Relaxed structures from a DFT study of these cases:
- Ag in place of one Ta atom 0.8 Å below the Si-terminated TaSi2(10-12) surface
- Ag in place of one Ta atom 1.2 Å below the Si-terminated TaSi2(10-12) surface
- Ag in place of one Ta atom 3.3 Å below the Si-terminated TaSi2(10-12) surface
- Ag in place of one Ta atom 4.2 Å below the Si-terminated TaSi2(10-12) surface

They can include metastable forms, forms that only their symmetry keeps from distorting, and reference structures, such as a clean host or a free molecule. Many lattices were held, and may come from another functional. Learned potentials proposed many of the starting structures, and made any amorphous part.

A slab (1 Ag, 52 Si and 23 Ta atoms), relaxed in rev-vdW-DF2 with the first 24 atoms held:
76
Lattice="9.6002 0 0 0 10.607 0 0 0 23.9" pbc="T T F"
Si 1.147 6.573 5.538
Si 5.947 6.573 5.538
Si 3.547 10.157 5.5
Si 8.347 10.157 5.5
Si 2.4 2.47 5.988
Si 7.2 2.47 5.988
Si 3.654 5.536 6.361
Si 8.454 5.536 6.361
Ta 1.2 9.047 6.38
Ta 6 9.047 6.38
Ta 0 1.433 6.81
Ta 4.8 1.433 6.81
Ta 1.2 4.425 7.24
Ta 6 4.425 7.24
Si 3.654 7.937 7.259
Si 8.454 7.937 7.259
Si 2.4 0.395 7.632
Si 7.2 0.395 7.632
Si 3.547 3.315 8.12
Si 8.347 3.315 8.12
Si 1.147 6.899 8.082
Si 5.947 6.899 8.082
Si 0 9.819 8.569
Si 4.8 9.819 8.569
Si 1.261 2.266 8.92
Si 6.059 2.265 8.916
Ta 3.587 5.796 8.98
Ta 8.397 5.792 8.995
Ta 2.395 8.762 9.421
Ta 7.192 8.772 9.411
Ta 3.599 1.163 9.825
Ta 8.397 1.152 9.821
Si 1.247 4.679 9.825
Si 6.045 4.666 9.823
Si 4.798 7.756 10.23
Si 0.011 7.762 10.26
Si 1.144 0.039 10.705
Si 5.925 0.042 10.706
Si 8.348 3.649 10.676
Si 3.553 3.657 10.657
Si 2.376 6.608 11.164
Si 7.154 6.572 11.152
Ta 1.209 2.541 11.533
Ta 6 2.528 11.515
Si 3.637 9.633 11.567
Si 8.434 9.636 11.557
Ta 4.805 5.548 11.969
Ta 0.002 5.561 11.957
Si 3.665 1.423 12.422
Si 8.462 1.436 12.414
Ta 5.987 8.513 12.455
Ta 1.129 8.523 12.559
Si 7.197 4.446 12.802
Si 2.404 4.488 12.762
Si 1.137 0.462 13.215
Si 5.946 0.405 13.281
Si 3.497 7.42 13.335
Si 8.264 7.433 13.267
Si 4.799 3.282 13.742
Si 9.598 3.338 13.743
Ta 3.587 9.913 14.135
Ta 8.353 9.915 14.115
Si 1.345 6.347 14.195
Si 5.915 6.395 14.24
Ta 2.389 2.339 14.473
Ta 7.202 2.304 14.49
Ta 3.609 5.216 14.911
Ag 8.341 5.259 15.054
Si 6 9.141 15.16
Si 1.234 9.765 15.298
Si 4.932 1.203 15.371
Si 0.014 1.351 15.388
Si 9.467 7.82 15.404
Si 5.894 4.19 15.745
Si 1.221 4.294 15.747
Si 4.143 7.677 15.703

A slab (1 Ag, 52 Si and 23 Ta atoms), relaxed in rev-vdW-DF2 with the first 24 atoms held:
76
Lattice="9.6002 0 0 0 10.607 0 0 0 23.9" pbc="T T F"
Si 1.147 6.573 5.538
Si 5.947 6.573 5.538
Si 3.547 10.157 5.5
Si 8.347 10.157 5.5
Si 2.4 2.47 5.988
Si 7.2 2.47 5.988
Si 3.654 5.536 6.361
Si 8.454 5.536 6.361
Ta 1.2 9.047 6.38
Ta 6 9.047 6.38
Ta 0 1.433 6.81
Ta 4.8 1.433 6.81
Ta 1.2 4.425 7.24
Ta 6 4.425 7.24
Si 3.654 7.937 7.259
Si 8.454 7.937 7.259
Si 2.4 0.395 7.632
Si 7.2 0.395 7.632
Si 3.547 3.315 8.12
Si 8.347 3.315 8.12
Si 1.147 6.899 8.082
Si 5.947 6.899 8.082
Si 0 9.819 8.569
Si 4.8 9.819 8.569
Si 1.256 2.264 8.932
Si 6.059 2.27 8.917
Ta 3.593 5.791 8.986
Ta 8.387 5.789 9.002
Ta 2.396 8.765 9.423
Ta 7.19 8.764 9.419
Ta 3.6 1.155 9.831
Ta 8.397 1.162 9.815
Si 1.237 4.676 9.825
Si 6.046 4.664 9.822
Si 4.811 7.758 10.249
Si 9.596 7.756 10.207
Si 5.944 0.045 10.668
Si 1.143 0.063 10.718
Si 8.342 3.647 10.676
Si 3.532 3.65 10.673
Si 2.388 6.571 11.155
Si 7.173 6.581 11.187
Ta 5.99 2.532 11.53
Si 8.447 9.654 11.537
Ta 1.181 2.544 11.558
Si 3.649 9.635 11.567
Ta 0.007 5.547 11.977
Ta 4.81 5.54 11.959
Si 3.607 1.432 12.433
Si 8.457 1.411 12.412
Ta 1.19 8.525 12.389
Ta 6.007 8.518 12.512
Si 7.201 4.45 12.817
Si 2.374 4.527 12.78
Si 5.851 0.447 13.124
Si 8.437 7.516 13.141
Si 3.551 7.433 13.265
Si 1.169 0.354 13.392
Si 4.761 3.31 13.696
Si 9.534 3.293 13.765
Ta 8.39 9.923 14.115
Ta 3.545 9.872 14.172
Si 5.788 6.299 14.276
Si 1.311 6.515 14.302
Ta 7.138 2.181 14.529
Ta 2.344 2.389 14.494
Ta 3.56 5.206 14.946
Ag 8.368 5.252 15.019
Si 1.094 8.857 15.066
Si 5.98 9.92 15.219
Si 7.327 7.73 15.319
Si 0.024 1.375 15.362
Si 4.662 1.425 15.399
Si 1.152 4.41 15.736
Si 3.529 7.706 15.687
Si 5.767 4.021 15.788

A slab (1 Ag, 52 Si and 23 Ta atoms), relaxed in rev-vdW-DF2 with the first 24 atoms held:
76
Lattice="9.6002 0 0 0 10.607 0 0 0 23.9" pbc="T T F"
Si 1.147 6.573 5.538
Si 5.947 6.573 5.538
Si 3.547 10.157 5.5
Si 8.347 10.157 5.5
Si 2.4 2.47 5.988
Si 7.2 2.47 5.988
Si 3.654 5.536 6.361
Si 8.454 5.536 6.361
Ta 1.2 9.047 6.38
Ta 6 9.047 6.38
Ta 0 1.433 6.81
Ta 4.8 1.433 6.81
Ta 1.2 4.425 7.24
Ta 6 4.425 7.24
Si 3.654 7.937 7.259
Si 8.454 7.937 7.259
Si 2.4 0.395 7.632
Si 7.2 0.395 7.632
Si 3.547 3.315 8.12
Si 8.347 3.315 8.12
Si 1.147 6.899 8.082
Si 5.947 6.899 8.082
Si 0 9.819 8.569
Si 4.8 9.819 8.569
Si 1.249 2.264 8.935
Si 6.052 2.259 8.921
Ta 3.589 5.786 8.98
Ta 8.391 5.791 8.972
Ta 2.387 8.777 9.412
Ta 7.193 8.765 9.41
Ta 3.597 1.163 9.827
Ta 8.398 1.157 9.821
Si 1.245 4.677 9.825
Si 6.044 4.679 9.824
Si 9.592 7.743 10.23
Si 4.794 7.754 10.22
Si 5.937 0.048 10.709
Si 1.115 0.056 10.708
Si 8.337 3.639 10.708
Si 3.54 3.65 10.695
Si 2.377 6.579 11.151
Si 7.19 6.562 11.168
Ta 5.984 2.536 11.498
Ta 1.155 2.546 11.563
Si 3.666 9.64 11.563
Si 8.459 9.64 11.565
Ta 0.012 5.548 11.967
Ta 4.803 5.569 11.956
Si 3.649 1.449 12.408
Ta 1.193 8.524 12.421
Ta 5.985 8.527 12.407
Si 8.315 1.455 12.481
Si 2.396 4.491 12.801
Si 7.179 4.521 12.789
Si 1.166 0.39 13.264
Si 6.065 0.44 13.316
Si 3.524 7.417 13.286
Si 8.338 7.402 13.314
Si 0.015 3.248 13.844
Si 4.88 3.231 13.797
Ta 3.594 9.895 14.143
Si 6.012 6.417 14.244
Ta 8.4 9.892 14.156
Si 1.213 6.399 14.276
Ta 2.441 2.29 14.488
Ta 3.673 5.218 14.906
Ta 8.428 5.244 14.94
Si 6.024 8.957 15.043
Si 1.23 9.01 15.084
Ag 7.451 2.166 15.239
Si 4.891 1.224 15.376
Si 0.392 0.968 15.48
Si 1.235 4.359 15.731
Si 3.995 7.664 15.677
Si 8.883 7.651 15.71
Si 6.047 4.496 15.801

A slab (1 Ag, 52 Si and 23 Ta atoms), relaxed in rev-vdW-DF2 with the first 24 atoms held:
76
Lattice="9.6002 0 0 0 10.607 0 0 0 23.9" pbc="T T F"
Si 1.147 6.573 5.538
Si 5.947 6.573 5.538
Si 3.547 10.157 5.5
Si 8.347 10.157 5.5
Si 2.4 2.47 5.988
Si 7.2 2.47 5.988
Si 3.654 5.536 6.361
Si 8.454 5.536 6.361
Ta 1.2 9.047 6.38
Ta 6 9.047 6.38
Ta 0 1.433 6.81
Ta 4.8 1.433 6.81
Ta 1.2 4.425 7.24
Ta 6 4.425 7.24
Si 3.654 7.937 7.259
Si 8.454 7.937 7.259
Si 2.4 0.395 7.632
Si 7.2 0.395 7.632
Si 3.547 3.315 8.12
Si 8.347 3.315 8.12
Si 1.147 6.899 8.082
Si 5.947 6.899 8.082
Si 0 9.819 8.569
Si 4.8 9.819 8.569
Si 1.256 2.266 8.935
Si 6.054 2.265 8.934
Ta 3.578 5.769 8.963
Ta 8.383 5.783 8.975
Ta 2.399 8.763 9.436
Ta 7.185 8.784 9.399
Ta 3.6 1.163 9.84
Ta 8.405 1.169 9.828
Si 1.232 4.671 9.83
Si 6.03 4.652 9.824
Si 4.797 7.711 10.163
Si 9.569 7.76 10.227
Si 5.962 0.118 10.647
Si 1.137 0.077 10.722
Si 3.534 3.659 10.695
Si 8.343 3.653 10.691
Si 7.152 6.536 11.123
Si 2.387 6.565 11.154
Si 8.517 9.692 11.547
Ta 6.007 2.529 11.581
Ta 1.194 2.555 11.555
Si 3.562 9.689 11.565
Ta 4.788 5.533 11.987
Ta 9.563 5.586 11.97
Ag 5.962 8.545 12.306
Si 8.456 1.46 12.443
Ta 1.182 8.526 12.413
Si 3.666 1.445 12.451
Si 2.358 4.515 12.806
Si 7.173 4.525 12.803
Si 1.168 0.374 13.337
Si 3.415 7.364 13.329
Si 8.392 7.421 13.348
Si 5.938 0.386 13.479
Si 4.793 3.307 13.805
Si 9.598 3.284 13.819
Ta 3.564 9.891 14.149
Ta 8.375 9.887 14.144
Si 1.173 6.452 14.313
Si 5.963 6.364 14.403
Ta 2.392 2.305 14.508
Ta 7.191 2.345 14.515
Ta 3.584 5.255 14.947
Ta 8.388 5.263 14.923
Si 6.039 8.845 14.934
Si 1.196 8.956 15.09
Si 0.046 1.246 15.345
Si 4.816 1.396 15.407
Si 1.165 4.372 15.706
Si 3.925 7.725 15.68
Si 5.945 4.315 15.768
Si 8.807 7.693 15.754

A slab (1 Ag, 52 Si and 23 Ta atoms), relaxed in rev-vdW-DF2 with the first 24 atoms held:
76
Lattice="9.6002 0 0 0 10.607 0 0 0 23.9" pbc="T T F"
Si 1.147 6.573 5.538
Si 5.947 6.573 5.538
Si 3.547 10.157 5.5
Si 8.347 10.157 5.5
Si 2.4 2.47 5.988
Si 7.2 2.47 5.988
Si 3.654 5.536 6.361
Si 8.454 5.536 6.361
Ta 1.2 9.047 6.38
Ta 6 9.047 6.38
Ta 0 1.433 6.81
Ta 4.8 1.433 6.81
Ta 1.2 4.425 7.24
Ta 6 4.425 7.24
Si 3.654 7.937 7.259
Si 8.454 7.937 7.259
Si 2.4 0.395 7.632
Si 7.2 0.395 7.632
Si 3.547 3.315 8.12
Si 8.347 3.315 8.12
Si 1.147 6.899 8.082
Si 5.947 6.899 8.082
Si 0 9.819 8.569
Si 4.8 9.819 8.569
Si 6.081 2.241 8.882
Si 1.253 2.262 8.935
Ta 3.577 5.8 8.975
Ta 8.386 5.781 8.985
Ta 2.39 8.772 9.419
Ta 7.194 8.765 9.402
Ta 8.405 1.164 9.827
Si 1.234 4.684 9.83
Si 6.025 4.773 9.801
Ta 3.601 1.173 9.856
Si 4.796 7.756 10.212
Si 9.587 7.761 10.213
Si 5.936 0.032 10.685
Si 1.142 0.066 10.728
Si 3.464 3.708 10.665
Si 8.408 3.658 10.673
Si 2.372 6.585 11.161
Si 7.191 6.591 11.155
Ta 1.191 2.561 11.568
Ag 5.963 2.559 11.568
Si 3.647 9.634 11.554
Si 8.43 9.654 11.564
Ta 4.812 5.597 11.973
Ta 9.586 5.56 11.991
Si 3.542 1.406 12.428
Ta 1.17 8.521 12.405
Ta 5.974 8.548 12.4
Si 8.54 1.407 12.49
Si 2.401 4.529 12.808
Si 7.169 4.572 12.837
Si 3.511 7.419 13.287
Si 8.321 7.427 13.293
Si 1.173 0.357 13.384
Si 6.02 0.262 13.549
Si 0.007 3.32 13.815
Si 4.828 3.339 13.916
Ta 3.583 9.887 14.116
Ta 8.411 9.868 14.163
Si 5.993 6.444 14.307
Si 1.191 6.452 14.314
Ta 2.419 2.349 14.49
Ta 7.202 2.328 14.513
Ta 3.608 5.297 14.95
Ta 8.408 5.276 14.961
Si 6.05 8.839 15.085
Si 1.231 8.895 15.053
Si 0.049 1.332 15.365
Si 4.825 1.333 15.356
Si 1.201 4.379 15.731
Si 3.878 7.735 15.692
Si 8.708 7.698 15.696
Si 5.997 4.419 15.775
